Relaxed structures: P63/mmc K3Sb(0001) on Pn-3m Cu2O(111)

1 cell of K3Sb(0001) on 1 of Cu2O(111), with [1-210] along [10-1]; the film is strained by −0.6% and −0.6% in the plane and +0.3% along its normal. The learned potential PET-MAD placed the film on the substrate, for up to three pairs of terminations. DFT then relaxed up to 6 Å on each side of the interface, with the rest of the substrate held and the rest of the film rigid, and the same atoms of each slab alone.

The interface (36 Cu, 15 K, 18 O and 5 Sb atoms), relaxed in r2SCAN+rVV10:
74
Lattice="5.996 0 0 -2.998 5.1927 0 0 0 60.48" pbc="T T F"
O 2.999 1.243 7.074
Cu 1.519 0.443 7.729
Cu 4.487 0.474 7.745
Cu 2.973 2.923 7.741
Cu 0.066 2.376 7.958
O 2.997 4.707 8.231
O -0.016 3.453 9.52
Cu 3.002 4.97 10.07
Cu -0.008 5.177 10.098
Cu -1.496 2.603 10.185
Cu 1.473 2.617 10.192
O 2.985 1.713 10.706
O 0 0 11.904
Cu 0 1.731 12.516
Cu 2.998 1.731 12.516
Cu -1.499 4.327 12.516
Cu 1.499 4.327 12.516
O 0 3.462 13.128
O 2.998 1.731 14.352
Cu 1.499 0.865 14.964
Cu 4.497 0.865 14.964
Cu 0 3.462 14.964
Cu 2.998 3.462 14.964
O 0 0 15.576
O 0 3.462 16.8
Cu 0 0 17.412
Cu 2.998 0 17.412
Cu -1.499 2.596 17.412
Cu 1.499 2.596 17.412
O 2.998 1.731 18.024
O 0 0 19.248
Cu 0 1.731 19.86
Cu 2.998 1.731 19.86
Cu -1.499 4.327 19.86
Cu 1.499 4.327 19.86
O 0 3.462 20.472
O 2.998 1.731 21.696
Cu 1.499 0.865 22.308
Cu 4.497 0.865 22.308
Cu 0 3.462 22.308
Cu 2.998 3.462 22.308
O 0 0.001 22.884
O 0.001 3.48 24.126
Cu 1.569 2.591 24.704
Cu 4.428 2.592 24.701
Cu 3.002 5.114 24.708
Cu 3.001 0.038 24.808
O 2.999 1.737 25.566
Cu -0.005 1.808 26.514
O 3.005 5.112 26.54
Cu -1.445 4.15 26.874
Cu 1.461 4.151 26.876
Cu 3.018 2.017 27.594
O 0.008 3.317 27.573
K 0.025 0.654 29.043
K 0.027 3.993 29.966
Sb 3.023 2.228 30.22
K 0.042 0.417 32.119
K 3.036 2.163 33.764
Sb 0.038 0.432 35.556
K 0.038 3.894 35.556
K 3.036 2.163 37.347
K 0.038 0.432 39.129
Sb 3.036 2.163 40.921
K 0.038 3.894 40.921
K 0.038 0.432 42.712
K 3.036 2.163 44.494
Sb 0.038 0.432 46.285
K 0.038 3.894 46.285
K 3.036 2.163 48.077
K 0.038 0.422 49.857
K 0.042 3.896 51.645
Sb 3.036 2.172 51.695
K 0.04 0.435 53.438

The strained slab of P63/mmc K3Sb(0001) alone (15 K and 5 Sb atoms), relaxed in r2SCAN+rVV10:
20
Lattice="5.996 0 0 -2.998 5.1927 0 0 0 38.4" pbc="T T F"
K 0.034 0.449 6.676
Sb 3.037 2.174 8.421
K 0.042 3.905 8.494
K 0.038 0.454 10.276
K 3.039 2.186 12.051
Sb 0.041 0.455 13.842
K 0.041 3.917 13.842
K 3.039 2.186 15.634
K 0.041 0.455 17.415
Sb 3.039 2.186 19.207
K 0.041 3.917 19.207
K 0.041 0.455 20.999
K 3.039 2.186 22.78
Sb 0.041 0.455 24.572
K 0.041 3.917 24.572
K 3.039 2.186 26.363
K 0.04 0.445 28.143
K 0.045 3.919 29.931
Sb 3.038 2.195 29.981
K 0.042 0.458 31.724
